Relaxed structures from a DFT study of interstitial O at the Σ11 (113)[1-10] symmetric tilt grain boundary in fluorite CoSi2

They can include metastable forms and reference structures, such as a clean host or a free molecule. Learned potentials proposed many of the starting structures, and made any amorphous part.

A periodic cell (Co60OSi120), relaxed in r2SCAN with the first 26 atoms held:
181
Lattice="9.3966 6.233 0 -5.638 6.233 0 0 0 24.167" pbc="T T T"
Si -1.751 3.025 0.036
Si 1.753 2.995 0.038
Si 3.632 9.229 0.038
Si 0.128 9.258 0.036
Si -3.774 4.719 1.103
Si 3.744 4.719 1.103
Si 0.012 4.784 1.135
Si 1.891 11.017 1.135
Si -1.89 6.442 1.382
Si 5.627 6.442 1.382
Si 0.009 0.153 1.489
Si 1.889 6.386 1.489
Si 1.903 6.186 22.574
Si 3.783 12.419 22.574
Si -1.891 6.326 22.694
Si 5.626 6.326 22.694
Co -0.003 2.228 22.853
Co 1.876 8.461 22.853
Si -3.765 4.527 23.04
Si 3.752 4.527 23.04
Si -0.001 4.692 23.037
Si 1.878 10.925 23.037
Co -3.831 6.83 24.094
Co 3.687 6.83 24.094
Co 0.06 6.886 24.142
Co 7.578 6.886 24.142
Co -1.873 4.11 2.032
Co 5.644 4.11 2.032
Co 1.87 4.046 2.055
Co 3.748 10.279 2.055
Si 1.883 1.767 2.289
Si -0.001 8.033 2.287
Si 3.762 8 2.289
Si 7.516 8.034 2.288
Si -0.012 3.493 3.291
Si 3.769 3.491 3.277
Si 1.867 9.727 3.293
Si 5.647 9.724 3.276
Co -0.002 1.215 3.483
Co -1.874 7.443 3.452
Co 1.877 7.449 3.483
Co 5.642 7.443 3.452
Si 1.879 5.194 4.049
Si 3.757 11.427 4.048
Si -1.877 5.201 4.055
Si 5.641 5.201 4.055
Si -3.752 6.882 4.724
Si -0.006 6.895 4.749
Si 3.764 6.882 4.726
Si 7.511 6.895 4.746
Co -3.758 4.631 5.251
Co -0.002 4.639 5.262
Co 3.761 4.63 5.252
Co 1.878 10.872 5.264
Si -1.871 8.555 5.549
Si 5.641 8.557 5.546
Si -0.002 2.331 5.555
Si 1.874 8.564 5.556
Si -1.882 4.066 6.441
Si 1.88 4.052 6.426
Si 5.636 4.064 6.448
Si 3.759 10.29 6.43
Co 1.883 1.744 6.729
Co 3.757 7.982 6.731
Co 0 7.999 6.772
Co 7.515 8 6.763
Si -3.761 5.735 7.249
Si 3.752 5.74 7.244
Si 0.008 5.741 7.256
Si 7.522 5.744 7.255
Si 0.004 1.194 7.947
Si -1.881 7.429 7.967
Si 1.884 7.432 7.961
Si 5.631 7.439 7.957
Co -1.881 5.19 8.503
Co 1.888 5.169 8.5
Co 5.632 5.202 8.505
Co 3.76 11.41 8.508
Si -1.879 2.905 8.736
Si 1.912 2.859 8.68
Si 3.747 9.101 8.681
Si -0.012 9.141 8.755
Si -3.696 4.607 9.692
Si -0.06 4.618 9.678
Si 3.828 4.606 9.681
Si 1.814 10.888 9.677
Co 0.049 2.35 9.971
Co -1.88 8.517 10.035
Co 1.876 8.596 10.003
Co 5.612 8.553 10.006
Si 0.011 0.083 10.465
Si 1.871 6.29 10.454
Si 5.643 6.264 10.54
Si -1.89 6.124 10.611
Co 1.895 3.99 10.774
Co 3.743 10.234 10.783
Si 0.006 7.778 10.925
Si 1.894 1.576 10.966
Si 3.732 7.859 10.964
Si 7.544 8.002 10.957
Co 7.692 5.79 11.934
Co 0.056 5.563 12.008
Co 3.556 5.735 11.99
Si 0.082 3.213 12.126
Si 4.011 3.288 12.114
Co -3.818 5.58 12.052
Si 5.522 9.44 12.134
Si 1.634 9.541 12.117
O 5.636 4.004 12.23
Si 1.863 1.472 13.219
Si 5.637 5.663 13.166
Si 0.017 7.634 13.192
Si 3.786 7.684 13.249
Si 7.506 7.74 13.212
Si -1.884 6.012 13.463
Si 1.865 6.077 13.577
Si 3.762 12.329 13.559
Co -1.874 8.347 14.105
Co 1.883 8.408 14.134
Co 0.007 2.178 14.161
Co 5.641 8.411 14.152
Si 3.7 4.412 14.403
Si -3.757 4.456 14.37
Si -0.013 4.455 14.376
Si 1.932 10.681 14.404
Si -0.011 8.98 15.343
Si -1.879 2.744 15.375
Si 1.897 2.738 15.374
Si 3.757 8.977 15.379
Co -1.886 5.029 15.544
Co 5.631 5.048 15.456
Co 1.869 5.018 15.576
Co 3.772 11.263 15.569
Si -1.882 7.275 16.136
Si 1.879 7.277 16.131
Si 5.636 7.291 16.137
Si 0.001 1.044 16.15
Si -3.749 5.583 16.836
Si -0.01 5.599 16.813
Si 3.772 5.585 16.808
Si 7.499 5.597 16.788
Co -0.002 7.86 17.328
Co 1.885 1.605 17.351
Co 3.756 7.834 17.354
Co 7.516 7.838 17.354
Si -1.884 3.916 17.64
Si 1.878 3.912 17.645
Si 5.631 3.937 17.602
Si 3.765 10.145 17.642
Si 0.002 2.187 18.52
Si -1.875 8.415 18.525
Si 1.877 8.421 18.514
Si 5.637 8.414 18.531
Co -0.004 4.499 18.815
Co 3.764 4.484 18.837
Co 1.874 10.734 18.795
Co -3.757 4.477 18.855
Si -3.765 6.734 19.342
Si 0.007 6.743 19.325
Si 3.748 6.737 19.344
Si 7.524 6.739 19.344
Si 5.644 5.05 20.035
Si -1.874 5.053 20.043
Si 1.876 5.053 20.032
Si 3.75 11.283 20.032
Co 0.001 1.066 20.594
Co -1.875 7.293 20.59
Co 1.876 7.303 20.592
Co 5.638 7.287 20.594
Si -0.007 3.385 20.762
Si 3.766 3.352 20.819
Si 1.87 9.622 20.754
Si 5.644 9.577 20.828
Si 1.952 1.623 21.765
Si -0.08 7.879 21.784
Si 3.829 7.857 21.766
Si 7.438 7.877 21.784
Co 1.851 3.909 22.079
Co -1.854 3.959 22.098
Co 5.663 3.961 22.095
Co 3.728 10.143 22.079

A periodic cell (Co60OSi120), relaxed in r2SCAN with the first 26 atoms held:
181
Lattice="9.3966 6.233 0 -5.638 6.233 0 0 0 24.167" pbc="T T T"
Si -1.751 3.025 0.036
Si 1.753 2.995 0.038
Si 3.632 9.229 0.038
Si 0.128 9.258 0.036
Si -3.774 4.719 1.103
Si 3.744 4.719 1.103
Si 0.012 4.784 1.135
Si 1.891 11.017 1.135
Si -1.89 6.442 1.382
Si 5.627 6.442 1.382
Si 0.009 0.153 1.489
Si 1.889 6.386 1.489
Si 1.903 6.186 22.574
Si 3.783 12.419 22.574
Si -1.891 6.326 22.694
Si 5.626 6.326 22.694
Co -0.003 2.228 22.853
Co 1.876 8.461 22.853
Si -3.765 4.527 23.04
Si 3.752 4.527 23.04
Si -0.001 4.692 23.037
Si 1.878 10.925 23.037
Co -3.831 6.83 24.094
Co 3.687 6.83 24.094
Co 0.06 6.886 24.142
Co 7.578 6.886 24.142
Co -1.871 4.11 2.028
Co 5.646 4.11 2.027
Co 1.872 4.046 2.051
Co 3.75 10.28 2.052
Si 1.889 1.768 2.281
Si 0.007 8.034 2.281
Si 3.77 8.002 2.282
Si 7.524 8.034 2.279
Si -0.008 3.495 3.282
Si 3.774 3.491 3.265
Si 1.872 9.73 3.285
Si 5.651 9.726 3.266
Co -1.866 7.447 3.443
Co 5.653 7.448 3.446
Co 0.006 1.22 3.475
Co 1.887 7.454 3.475
Si -1.864 5.207 4.044
Si 1.895 5.202 4.036
Si 5.658 5.209 4.042
Si 3.769 11.434 4.037
Si -3.741 6.888 4.711
Si 0.006 6.901 4.734
Si 3.777 6.889 4.714
Si 7.524 6.902 4.737
Co -3.745 4.638 5.233
Co 0.015 4.646 5.244
Co 3.782 4.638 5.23
Co 1.894 10.881 5.251
Si 0.012 2.34 5.542
Si -1.856 8.566 5.532
Si 1.897 8.574 5.54
Si 5.665 8.567 5.534
Si -1.865 4.071 6.417
Si 1.901 4.066 6.401
Si 5.654 4.081 6.425
Si 3.777 10.306 6.417
Co 1.897 1.759 6.707
Co 0.02 8.014 6.747
Co 3.785 7.997 6.711
Co 7.537 8.011 6.755
Si -3.749 5.753 7.223
Si 0.032 5.756 7.231
Si 3.787 5.756 7.216
Si 7.55 5.758 7.239
Si 0.028 1.208 7.936
Si -1.863 7.445 7.938
Si 5.657 7.449 7.947
Si 1.907 7.45 7.928
Co -1.869 5.205 8.457
Co 1.925 5.191 8.454
Co 5.662 5.217 8.488
Co 3.787 11.428 8.494
Si 1.907 2.885 8.649
Si -1.854 2.922 8.732
Si 3.818 9.121 8.651
Si 0.023 9.162 8.708
Si -0.027 4.656 9.626
Si -3.642 4.623 9.693
Si 3.865 4.638 9.681
Si 1.836 10.906 9.673
Co 1.963 8.642 9.946
Co 0.058 2.342 9.979
Co 5.649 8.542 10.005
Co -1.884 8.568 9.973
Si 1.927 6.357 10.38
Si 0.009 0.067 10.479
Si -1.814 6.212 10.528
Si 5.674 6.183 10.596
Co 1.908 4.039 10.735
Co 3.799 10.262 10.759
Si 1.928 1.532 10.913
Si 3.789 7.833 10.946
Si 0.051 8.017 10.893
Si 7.557 7.972 10.956
Co 0.239 5.886 11.733
Co -3.798 5.589 12.05
Co 3.743 5.616 12.037
Co 7.604 5.652 11.991
Si 0.335 3.077 12.098
Si 3.689 3.242 12.09
Si 1.978 9.509 12.102
Si 5.567 9.473 12.126
Si 0.059 7.838 13.142
Si 1.866 1.445 13.186
O -0.807 5.04 13.168
Si 3.755 7.716 13.212
Si 7.547 7.753 13.188
Si 5.652 6.042 13.449
Si 1.9 6.144 13.539
Si 3.759 12.299 13.569
Si -2.084 6.027 13.705
Co -1.871 8.328 14.09
Co 5.646 8.358 14.119
Co 1.912 8.487 14.142
Co 0.028 2.16 14.153
Si 3.736 4.441 14.353
Si 1.863 10.741 14.366
Si -3.789 4.395 14.457
Si -0.104 4.343 14.609
Si -1.905 2.735 15.393
Si 1.914 2.741 15.371
Si -0.01 8.984 15.356
Si 3.778 8.977 15.389
Co 1.832 5.039 15.52
Co 5.605 5.031 15.525
Co 3.735 11.255 15.585
Co -1.995 5.005 15.752
Si -0.011 1.04 16.148
Si 1.868 7.291 16.115
Si 5.622 7.264 16.147
Si -1.896 7.266 16.159
Si -0.036 5.603 16.842
Si 3.735 5.579 16.813
Si 7.484 5.58 16.811
Si -3.839 5.604 16.922
Co -0.01 7.849 17.331
Co 3.747 7.827 17.348
Co 1.868 1.633 17.357
Co 7.506 7.819 17.355
Si 1.868 3.935 17.629
Si 5.616 3.922 17.626
Si -1.912 3.869 17.734
Si 3.741 10.133 17.661
Si -0.014 2.187 18.527
Si -1.884 8.417 18.533
Si 1.867 8.416 18.516
Si 5.623 8.405 18.539
Co -0.002 4.494 18.831
Co 3.747 4.483 18.843
Co 1.857 10.724 18.818
Co -3.794 4.467 18.901
Si -3.773 6.736 19.347
Si 0 6.742 19.337
Si 3.743 6.735 19.343
Si 7.511 6.73 19.353
Si 5.629 5.048 20.041
Si 1.87 5.054 20.041
Si -1.885 5.052 20.056
Si 3.726 11.284 20.055
Co -0.009 1.067 20.596
Co -1.877 7.292 20.595
Co 1.874 7.302 20.594
Co 5.631 7.282 20.6
Si 3.761 3.349 20.825
Si -0.01 3.382 20.773
Si 1.865 9.614 20.765
Si 5.634 9.565 20.851
Si 1.948 1.623 21.765
Si -0.083 7.879 21.788
Si 3.825 7.855 21.771
Si 7.433 7.875 21.79
Co 1.851 3.908 22.084
Co -1.856 3.956 22.102
Co 5.661 3.959 22.097
Co 3.725 10.14 22.09

A periodic cell (Co60OSi120), relaxed in r2SCAN with the first 26 atoms held:
181
Lattice="9.3966 6.233 0 -5.638 6.233 0 0 0 24.167" pbc="T T T"
Si -1.751 3.025 0.036
Si 1.753 2.995 0.038
Si 3.632 9.229 0.038
Si 0.128 9.258 0.036
Si -3.774 4.719 1.103
Si 3.744 4.719 1.103
Si 0.012 4.784 1.135
Si 1.891 11.017 1.135
Si -1.89 6.442 1.382
Si 5.627 6.442 1.382
Si 0.009 0.153 1.489
Si 1.889 6.386 1.489
Si 1.903 6.186 22.574
Si 3.783 12.419 22.574
Si -1.891 6.326 22.694
Si 5.626 6.326 22.694
Co -0.003 2.228 22.853
Co 1.876 8.461 22.853
Si -3.765 4.527 23.04
Si 3.752 4.527 23.04
Si -0.001 4.692 23.037
Si 1.878 10.925 23.037
Co -3.831 6.83 24.094
Co 3.687 6.83 24.094
Co 0.06 6.886 24.142
Co 7.578 6.886 24.142
Co -1.874 4.107 2.024
Co 5.643 4.11 2.029
Co 3.745 10.278 2.047
Co 1.87 4.046 2.051
Si 1.878 1.768 2.286
Si -0.006 8.034 2.281
Si 3.755 7.999 2.281
Si 7.511 8.03 2.279
Si -0.014 3.487 3.272
Si 3.766 3.497 3.273
Si 1.862 9.723 3.283
Si 5.64 9.71 3.25
Co 5.633 7.44 3.442
Co -1.879 7.451 3.447
Co -0.011 1.216 3.477
Co 1.872 7.45 3.478
Si -1.891 5.207 4.031
Si 1.873 5.199 4.038
Si 5.626 5.2 4.048
Si 3.73 11.43 4.027
Si -3.762 6.888 4.715
Si -0.014 6.898 4.734
Si 3.756 6.886 4.715
Si 7.498 6.886 4.723
Co -3.792 4.622 5.203
Co -0.006 4.637 5.231
Co 1.859 10.868 5.248
Co 3.747 4.64 5.252
Si -0.016 2.333 5.54
Si 5.626 8.549 5.532
Si -1.887 8.567 5.535
Si 1.866 8.564 5.548
Si -1.904 4.005 6.325
Si 1.864 4.083 6.428
Si 5.622 4.072 6.438
Si 3.733 10.282 6.408
Co 1.863 1.779 6.721
Co 3.749 7.978 6.722
Co 7.508 7.975 6.745
Co -0.011 8.01 6.758
Si 7.498 5.733 7.241
Si -3.869 5.769 7.152
Si -0.022 5.757 7.208
Si 3.729 5.741 7.252
Si -1.893 7.43 7.924
Si 5.621 7.424 7.948
Si -0.01 1.202 7.957
Si 1.87 7.439 7.952
Co -2.002 5.166 8.268
Co 1.838 5.199 8.523
Co 5.617 5.194 8.508
Co 3.723 11.413 8.489
Si -1.91 2.896 8.701
Si 1.895 2.873 8.675
Si -0.009 9.139 8.729
Si 3.755 9.096 8.666
Si -0.118 4.522 9.443
Si -3.733 4.557 9.574
Si 3.824 4.626 9.695
Si 1.803 10.872 9.678
Co 0.034 2.352 9.996
Co -1.888 8.505 10.02
Co 5.622 8.528 10.005
Co 1.919 8.593 9.987
Si -2.153 6.24 10.289
Si -0.017 0.072 10.483
Si 1.876 6.312 10.535
Si 5.66 6.169 10.614
Co 1.921 4.023 10.78
O -0.838 5.327 10.775
Co 3.765 10.263 10.77
Si 1.859 1.621 11.002
Si 3.769 7.806 10.953
Si 7.533 7.977 10.963
Si 0.042 8.108 11.013
Co -3.811 5.63 12.047
Co 7.599 5.661 12.018
Si 3.649 3.259 12.142
Co 3.733 5.628 12.076
Si 1.986 9.51 12.133
Si 5.549 9.498 12.114
Si 0.263 3.207 12.2
Co 0.236 5.624 12.338
Si 3.77 7.742 13.221
Si 0.033 7.76 13.235
Si 7.559 7.776 13.196
Si 1.895 1.445 13.262
Si 5.667 6.065 13.48
Si -1.837 6.051 13.553
Si 3.769 12.325 13.58
Si 1.947 6.134 13.704
Co -1.873 8.409 14.144
Co 5.656 8.399 14.118
Co 0.031 2.175 14.187
Co 1.919 8.465 14.168
Si -3.733 4.463 14.394
Si 0.04 4.475 14.448
Si 3.782 4.47 14.41
Si 1.893 10.74 14.382
Si -1.866 2.766 15.378
Si 1.909 2.771 15.409
Si 0.012 9.008 15.379
Si 3.803 9.002 15.394
Co -1.876 5.039 15.597
Co 5.658 5.058 15.553
Co 3.779 11.273 15.583
Co 1.926 5.036 15.656
Si 5.655 7.298 16.143
Si 0.018 1.052 16.171
Si -1.866 7.287 16.153
Si 1.897 7.297 16.156
Si 0.013 5.607 16.837
Si 7.53 5.607 16.824
Si -3.742 5.59 16.862
Si 3.803 5.601 16.87
Co 0.013 7.861 17.348
Co 1.896 1.609 17.371
Co 3.781 7.856 17.359
Co 7.527 7.854 17.355
Si 5.647 3.933 17.648
Si -1.874 3.923 17.663
Si 1.904 3.909 17.685
Si 3.776 10.159 17.655
Si 0.011 2.194 18.531
Si -1.86 8.421 18.542
Si 1.895 8.428 18.527
Si 5.655 8.422 18.542
Co 0.012 4.502 18.833
Co 1.891 10.737 18.822
Co -3.751 4.482 18.874
Co 3.783 4.484 18.878
Si 0.015 6.746 19.341
Si 3.761 6.742 19.346
Si 7.532 6.745 19.346
Si -3.757 6.737 19.355
Si 1.888 5.056 20.05
Si 3.761 11.288 20.049
Si -1.864 5.055 20.052
Si 5.66 5.057 20.055
Co 0.006 1.069 20.598
Co -1.87 7.29 20.601
Co 1.886 7.305 20.596
Co 5.647 7.292 20.599
Si 3.77 3.344 20.839
Si -0.004 3.384 20.772
Si 1.876 9.62 20.767
Si 5.646 9.578 20.838
Si 1.956 1.624 21.774
Si -0.075 7.879 21.788
Si 3.834 7.857 21.772
Si 7.441 7.878 21.791
Co 1.852 3.907 22.086
Co -1.854 3.96 22.101
Co 5.664 3.959 22.102
Co 3.729 10.14 22.087

A periodic cell (Co60OSi120), relaxed in r2SCAN with the first 26 atoms held:
181
Lattice="9.3966 6.233 0 -5.638 6.233 0 0 0 24.167" pbc="T T T"
Si -1.751 3.025 0.036
Si 1.753 2.995 0.038
Si 3.632 9.229 0.038
Si 0.128 9.258 0.036
Si -3.774 4.719 1.103
Si 3.744 4.719 1.103
Si 0.012 4.784 1.135
Si 1.891 11.017 1.135
Si -1.89 6.442 1.382
Si 5.627 6.442 1.382
Si 0.009 0.153 1.489
Si 1.889 6.386 1.489
Si 1.903 6.186 22.574
Si 3.783 12.419 22.574
Si -1.891 6.326 22.694
Si 5.626 6.326 22.694
Co -0.003 2.228 22.853
Co 1.876 8.461 22.853
Si -3.765 4.527 23.04
Si 3.752 4.527 23.04
Si -0.001 4.692 23.037
Si 1.878 10.925 23.037
Co -3.831 6.83 24.094
Co 3.687 6.83 24.094
Co 0.06 6.886 24.142
Co 7.578 6.886 24.142
Co -1.873 4.11 2.029
Co 5.644 4.11 2.03
Co 1.868 4.045 2.052
Co 3.748 10.279 2.054
Si 1.879 1.766 2.285
Si -0.003 8.033 2.284
Si 3.762 8.001 2.286
Si 7.516 8.033 2.281
Si -0.015 3.494 3.29
Si 3.766 3.49 3.271
Si 1.866 9.727 3.289
Si 5.648 9.725 3.273
Co -1.879 7.443 3.446
Co 5.644 7.444 3.447
Co -0.006 1.216 3.479
Co 1.876 7.449 3.478
Si -1.881 5.201 4.05
Si 1.873 5.193 4.042
Si 3.754 11.428 4.046
Si 5.638 5.201 4.051
Si -3.758 6.881 4.716
Si -0.011 6.893 4.734
Si 3.766 6.878 4.709
Si 7.51 6.896 4.745
Co -3.759 4.633 5.248
Co 3.756 4.629 5.244
Co -0.008 4.641 5.261
Co 1.874 10.875 5.262
Si -0.016 2.332 5.549
Si -1.887 8.557 5.535
Si 1.87 8.566 5.543
Si 5.648 8.558 5.538
Si -1.887 4.068 6.442
Si 1.874 4.056 6.421
Si 5.629 4.07 6.433
Si 3.759 10.292 6.421
Co 1.866 1.748 6.715
Co -0.017 8.004 6.747
Co 3.766 7.976 6.701
Co 7.51 8.002 6.769
Si -3.773 5.741 7.244
Si 3.752 5.733 7.237
Si -0.005 5.744 7.25
Si 7.517 5.743 7.253
Si -1.9 7.432 7.942
Si 1.883 7.402 7.881
Si -0.004 1.197 7.955
Si 5.629 7.424 7.955
Co -1.897 5.197 8.512
Co 1.877 5.169 8.495
Co 5.625 5.189 8.512
Co 3.756 11.41 8.506
Si 3.804 9.101 8.643
Si -1.891 2.904 8.742
Si 1.877 2.857 8.667
Si -0.01 9.134 8.72
Si 1.806 10.816 9.646
Si -3.699 4.597 9.698
Si -0.082 4.634 9.654
Si 3.835 4.583 9.704
Co 1.963 8.503 9.865
Co 0.019 2.358 9.998
Co -1.939 8.497 10.013
Co 5.613 8.527 10.016
Si -0.037 0.062 10.477
Si 1.886 6.307 10.489
Si -1.903 6.145 10.629
Si 5.654 6.148 10.623
Co 1.849 4.058 10.757
Si 0.007 7.876 10.806
Co 3.727 10.229 10.773
Si 3.758 7.792 10.95
Si 1.849 1.541 10.952
Si 7.522 7.955 10.958
Co 7.623 5.692 12.018
Co 0.068 5.796 12.004
Si 3.474 3.242 12.132
Si 0.156 3.263 12.126
Co -3.829 5.583 12.057
Co 3.666 5.626 12.066
O 0.33 9.069 12.066
Si 5.522 9.455 12.12
Si 2.052 9.562 12.199
Si 1.847 1.451 13.222
Si 3.761 7.695 13.232
Si 7.54 7.771 13.191
Si 0.041 7.767 13.277
Si -1.886 6.043 13.452
Si 5.661 6.038 13.461
Si 1.887 6.115 13.585
Si 3.746 12.341 13.596
Co 0.008 2.228 14.146
Co -1.898 8.357 14.11
Co 5.643 8.371 14.119
Co 1.954 8.398 14.238
Si -3.759 4.447 14.374
Si 3.765 4.443 14.368
Si -0.001 4.5 14.38
Si 1.888 10.694 14.421
Si -1.886 2.765 15.367
Si 1.894 2.756 15.385
Si -0.004 8.992 15.38
Si 3.818 8.995 15.411
Co -1.884 5.048 15.531
Co 5.633 5.036 15.54
Co 1.885 5.03 15.571
Co 3.768 11.274 15.583
Si 0.003 1.063 16.137
Si -1.881 7.289 16.147
Si 5.643 7.279 16.145
Si 1.891 7.268 16.191
Si -3.747 5.595 16.839
Si -0.008 5.601 16.81
Si 3.77 5.587 16.839
Si 7.513 5.606 16.819
Co 7.519 7.857 17.339
Co 1.882 1.614 17.355
Co 3.777 7.841 17.372
Co -0.005 7.853 17.35
Si -1.881 3.931 17.636
Si 1.886 3.918 17.646
Si 5.634 3.928 17.644
Si 3.772 10.153 17.656
Si 0 2.193 18.521
Si -1.878 8.419 18.537
Si 1.883 8.425 18.526
Si 5.652 8.419 18.54
Co 0.002 4.505 18.813
Co 1.881 10.736 18.814
Co -3.75 4.486 18.858
Co 3.762 4.483 18.856
Si -3.765 6.74 19.343
Si 0.008 6.745 19.343
Si 7.527 6.746 19.336
Si 3.757 6.737 19.354
Si -1.869 5.055 20.046
Si 1.876 5.054 20.042
Si 5.648 5.055 20.045
Si 3.757 11.288 20.04
Co 0.001 1.07 20.594
Co -1.877 7.291 20.596
Co 1.881 7.303 20.596
Co 5.646 7.291 20.598
Si 3.764 3.348 20.829
Si -0.006 3.388 20.761
Si 1.873 9.62 20.764
Si 5.647 9.582 20.83
Si 1.951 1.623 21.769
Si -0.079 7.879 21.786
Si 3.833 7.858 21.768
Si 7.44 7.878 21.789
Co 1.85 3.908 22.083
Co -1.853 3.96 22.098
Co 5.663 3.96 22.098
Co 3.729 10.142 22.082

A periodic cell (Co60OSi120), relaxed in r2SCAN with the first 26 atoms held:
181
Lattice="9.3966 6.233 0 -5.638 6.233 0 0 0 24.167" pbc="T T T"
Si -1.751 3.025 0.036
Si 1.753 2.995 0.038
Si 3.632 9.229 0.038
Si 0.128 9.258 0.036
Si -3.774 4.719 1.103
Si 3.744 4.719 1.103
Si 0.012 4.784 1.135
Si 1.891 11.017 1.135
Si -1.89 6.442 1.382
Si 5.627 6.442 1.382
Si 0.009 0.153 1.489
Si 1.889 6.386 1.489
Si 1.903 6.186 22.574
Si 3.783 12.419 22.574
Si -1.891 6.326 22.694
Si 5.626 6.326 22.694
Co -0.003 2.228 22.853
Co 1.876 8.461 22.853
Si -3.765 4.527 23.04
Si 3.752 4.527 23.04
Si -0.001 4.692 23.037
Si 1.878 10.925 23.037
Co -3.831 6.83 24.094
Co 3.687 6.83 24.094
Co 0.06 6.886 24.142
Co 7.578 6.886 24.142
Co -1.872 4.109 2.029
Co 5.645 4.111 2.031
Co 1.87 4.046 2.054
Co 3.749 10.279 2.053
Si 1.882 1.768 2.285
Si 0.001 8.033 2.285
Si 3.765 8 2.285
Si 7.517 8.033 2.281
Si -0.012 3.496 3.289
Si 3.769 3.494 3.274
Si 1.868 9.726 3.288
Si 5.65 9.724 3.272
Co -1.874 7.445 3.448
Co 5.647 7.443 3.449
Co -0.004 1.217 3.477
Co 1.881 7.449 3.478
Si -1.876 5.202 4.048
Si 1.881 5.195 4.045
Si 3.76 11.428 4.044
Si 5.642 5.201 4.053
Si -3.754 6.88 4.711
Si -0.002 6.895 4.735
Si 3.77 6.881 4.716
Si 7.514 6.895 4.745
Co -3.754 4.631 5.245
Co 0 4.644 5.259
Co 3.762 4.633 5.253
Co 1.882 10.874 5.259
Si -0.01 2.335 5.544
Si -1.871 8.559 5.536
Si 1.886 8.567 5.546
Si 5.652 8.557 5.542
Si -1.879 4.067 6.437
Si 1.88 4.061 6.425
Si 5.641 4.07 6.434
Si 3.764 10.293 6.425
Co 1.871 1.748 6.704
Co 3.772 7.981 6.714
Co 0.01 8.004 6.751
Co 7.52 8.003 6.766
Si -3.764 5.738 7.237
Si 3.762 5.74 7.247
Si 0.016 5.745 7.251
Si 7.53 5.744 7.251
Si -1.888 7.415 7.891
Si 1.897 7.43 7.937
Si 0.006 1.199 7.952
Si 5.64 7.424 7.953
Co -1.876 5.194 8.502
Co 1.887 5.182 8.509
Co 5.648 5.186 8.508
Co 3.764 11.413 8.501
Si -1.88 2.903 8.739
Si 1.862 2.869 8.653
Si 0 9.133 8.724
Si 3.782 9.093 8.663
Si -3.668 4.597 9.683
Si -0.058 4.639 9.672
Si 3.84 4.559 9.661
Si 1.813 10.842 9.692
Co -1.956 8.451 9.914
Co 0.03 2.366 10.001
Co 5.627 8.516 10.01
Co 1.943 8.55 9.988
Si -0.019 0.075 10.472
Si 1.908 6.293 10.504
Si 5.659 6.14 10.62
Si -1.884 6.154 10.62
Co 1.9 4.022 10.775
Si 0.001 7.872 10.806
Co 3.793 10.262 10.751
Si 1.876 1.556 10.953
Si 3.787 7.785 10.952
Si 7.534 7.953 10.958
Co 7.63 5.665 12.008
Co 0.084 5.78 11.994
Si 0.151 3.268 12.125
Co -3.812 5.594 12.054
Co 3.677 5.634 12.064
O -0.263 9.062 12.082
Si 2.168 9.499 12.139
Si 5.516 9.453 12.12
Si 3.619 3.275 12.163
Si 1.843 1.454 13.223
Si 3.763 7.689 13.23
Si 7.533 7.761 13.188
Si -0.004 7.749 13.282
Si -1.89 6.042 13.451
Si 5.656 6.031 13.457
Si 1.889 6.104 13.572
Si 3.746 12.339 13.588
Co -0.003 2.228 14.141
Co 1.904 8.422 14.148
Co 5.639 8.366 14.121
Co -1.948 8.309 14.193
Si -3.766 4.441 14.376
Si 3.745 4.415 14.399
Si -0.012 4.497 14.379
Si 1.872 10.706 14.371
Si -1.896 2.761 15.366
Si 1.859 2.759 15.401
Si -0.019 8.985 15.379
Si 3.78 8.987 15.387
Co -1.892 5.043 15.535
Co 5.63 5.03 15.535
Co 1.873 5.038 15.566
Co 3.755 11.266 15.57
Si -0.006 1.057 16.134
Si 1.88 7.291 16.147
Si 5.635 7.274 16.142
Si -1.893 7.27 16.199
Si -3.762 5.587 16.839
Si -0.01 5.6 16.813
Si 3.761 5.589 16.832
Si 7.506 5.6 16.811
Co 7.512 7.852 17.337
Co 1.864 1.609 17.369
Co 3.764 7.842 17.354
Co -0.001 7.852 17.352
Si -1.891 3.926 17.638
Si 1.876 3.92 17.647
Si 5.631 3.926 17.64
Si 3.761 10.15 17.645
Si -0.013 2.192 18.526
Si -1.883 8.418 18.539
Si 1.881 8.423 18.523
Si 5.64 8.416 18.533
Co -0.006 4.504 18.815
Co 3.757 4.483 18.849
Co 1.877 10.734 18.812
Co -3.761 4.482 18.857
Si 0.006 6.744 19.344
Si 3.751 6.738 19.343
Si 7.522 6.743 19.334
Si -3.774 6.737 19.351
Si -1.877 5.054 20.047
Si 1.872 5.053 20.038
Si 5.642 5.053 20.042
Si 3.75 11.287 20.04
Co -0.007 1.069 20.597
Co -1.88 7.291 20.596
Co 1.88 7.301 20.595
Co 5.641 7.289 20.594
Si 3.763 3.349 20.827
Si -0.01 3.388 20.762
Si 1.871 9.619 20.762
Si 5.643 9.579 20.828
Si 1.949 1.624 21.769
Si -0.08 7.879 21.785
Si 3.831 7.857 21.768
Si 7.436 7.878 21.788
Co 1.849 3.909 22.082
Co -1.855 3.958 22.099
Co 5.662 3.96 22.096
Co 3.729 10.141 22.082
